Relaxed structures: Ia-3 Mg3P2(100) on Pnma BiCuS2(001)

1 cell of Mg3P2(100) on 6 of BiCuS2(001), with [010] along [010]; the film is strained by +3.2% and −2.5% in the plane and −0.2% along its normal. The learned potential PET-MAD placed the film on the substrate, for up to three pairs of terminations. DFT then relaxed up to 6 Å on each side of the interface, with the rest of the substrate held and the rest of the film rigid, and the same atoms of each slab alone.

The strained slab of Ia-3 Mg3P2(100) alone (96 Mg and 64 P atoms), relaxed in r2SCAN+rVV10:
160
Lattice="11.6752 0 0 0 12.3573 0 0 0 40.32" pbc="T T F"
Mg 5.156 6.495 7.084
Mg 8.313 9.507 7.082
P 6.72 8.017 8.038
P 3.511 5.274 8.144
P 9.924 10.774 8.14
P 0.881 1.845 8.439
Mg 10.802 0.383 9.358
Mg 2.637 3.305 9.36
Mg 2.189 6.575 9.73
Mg 8.097 6.72 9.747
Mg 5.34 9.322 9.744
Mg 11.247 9.473 9.727
Mg 2.076 0.54 10.182
Mg 11.362 3.147 10.184
Mg 4.992 5.885 10.162
Mg 8.443 10.162 10.156
P 9.617 1.718 11.181
P 3.82 1.969 11.183
P 1.065 4.966 11.227
P 7.049 5 11.155
P 3.776 7.972 11.152
P 9.661 8.075 11.15
P 6.387 11.043 11.153
P 0.697 11.079 11.226
Mg 8.062 0.203 12.433
Mg 5.376 3.483 12.435
Mg 11.114 6.386 12.464
Mg 2.323 9.661 12.466
Mg 4.936 0.275 12.669
Mg 11.223 0.544 12.729
Mg 2.215 3.144 12.73
Mg 8.502 3.411 12.669
Mg 7.987 6.681 12.804
Mg 5.451 9.362 12.803
Mg 2.553 6.384 12.883
Mg 10.883 9.662 12.881
P 6.721 1.843 13.9
P 0.879 8.023 13.905
P 3.803 4.644 14.184
P 9.637 5.221 14.189
P 3.803 10.822 14.189
P 9.635 11.403 14.184
P 0.88 1.843 14.468
P 6.721 8.023 14.475
Mg 2.611 0.244 15.544
Mg 10.828 3.442 15.543
Mg 4.994 6.415 15.546
Mg 8.445 9.629 15.545
Mg 8.02 0.533 15.621
Mg 5.42 3.154 15.619
Mg 11.249 6.708 15.621
Mg 2.187 9.334 15.62
Mg 11.149 0.179 15.938
Mg 2.286 3.505 15.936
Mg 8.126 6.36 15.943
Mg 5.319 9.686 15.94
P 3.799 1.844 17.174
P 9.636 1.843 17.172
P 0.61 4.931 17.17
P 6.448 4.929 17.173
P 3.804 8.024 17.173
P 9.641 8.022 17.174
P 1.154 11.113 17.171
P 6.991 11.113 17.175
Mg 5.311 0.183 18.407
Mg 8.126 3.505 18.409
Mg 2.287 6.361 18.401
Mg 11.155 9.685 18.404
Mg 2.178 0.532 18.726
Mg 11.258 3.154 18.725
Mg 5.417 6.705 18.724
Mg 8.026 9.336 18.724
Mg 8.445 0.243 18.803
Mg 4.988 3.443 18.804
Mg 10.834 6.414 18.8
Mg 2.609 9.629 18.801
P 6.717 1.845 19.877
P 0.883 8.021 19.872
P 9.64 4.644 20.161
P 3.798 5.224 20.156
P 9.641 10.823 20.156
P 3.8 11.399 20.161
P 0.883 1.844 20.447
P 6.718 8.021 20.44
Mg 10.832 0.236 21.518
Mg 2.608 3.45 21.517
Mg 8.448 6.423 21.516
Mg 4.99 9.621 21.515
Mg 5.411 0.53 21.593
Mg 8.025 3.155 21.592
Mg 2.182 6.712 21.593
Mg 11.257 9.333 21.591
Mg 2.289 0.182 21.915
Mg 11.157 3.507 21.912
Mg 5.311 6.358 21.91
Mg 8.124 9.683 21.908
P 3.803 1.843 23.146
P 9.642 1.845 23.145
P 1.154 4.935 23.147
P 6.992 4.934 23.143
P 3.799 8.022 23.144
P 9.636 8.022 23.145
P 0.61 11.108 23.145
P 6.448 11.109 23.142
Mg 8.124 0.182 24.373
Mg 5.317 3.507 24.376
Mg 11.149 6.362 24.379
Mg 2.288 9.684 24.381
Mg 11.254 0.526 24.696
Mg 2.188 3.157 24.696
Mg 8.016 6.71 24.698
Mg 5.42 9.333 24.697
Mg 4.996 0.235 24.772
Mg 8.447 3.45 24.773
Mg 2.607 6.422 24.775
Mg 10.825 9.622 24.776
P 6.721 1.843 25.844
P 0.879 8.023 25.848
P 3.803 4.644 26.128
P 9.637 5.221 26.133
P 3.803 10.822 26.133
P 9.635 11.403 26.128
P 0.88 1.843 26.412
P 6.721 8.023 26.418
Mg 2.555 0.209 27.424
Mg 10.88 3.476 27.426
Mg 7.987 0.499 27.511
Mg 5.453 3.191 27.505
Mg 11.22 6.714 27.582
Mg 2.217 9.33 27.58
Mg 4.939 6.451 27.658
Mg 8.497 9.596 27.656
Mg 11.111 0.208 27.859
Mg 2.324 3.479 27.854
Mg 8.065 6.387 27.873
Mg 5.373 9.659 27.876
P 3.793 1.794 29.147
P 0.686 4.893 29.073
P 9.618 7.894 29.115
P 3.818 8.15 29.116
P 1.079 11.149 29.074
P 9.646 1.894 29.155
P 6.395 4.863 29.152
P 7.042 11.178 29.157
Mg 8.485 4.037 30.106
Mg 2.083 6.696 30.116
Mg 11.348 9.351 30.11
Mg 4.952 12.023 30.108
Mg 2.166 0.437 30.559
Mg 8.071 0.552 30.568
Mg 5.362 3.135 30.564
Mg 11.265 3.265 30.569
Mg 2.648 9.463 30.948
Mg 10.781 6.596 30.959
P 0.877 8.029 31.827
P 9.959 4.598 32.146
P 3.461 11.463 32.142
P 6.708 1.836 32.311
Mg 5.152 0.269 33.179
Mg 8.332 3.336 33.169
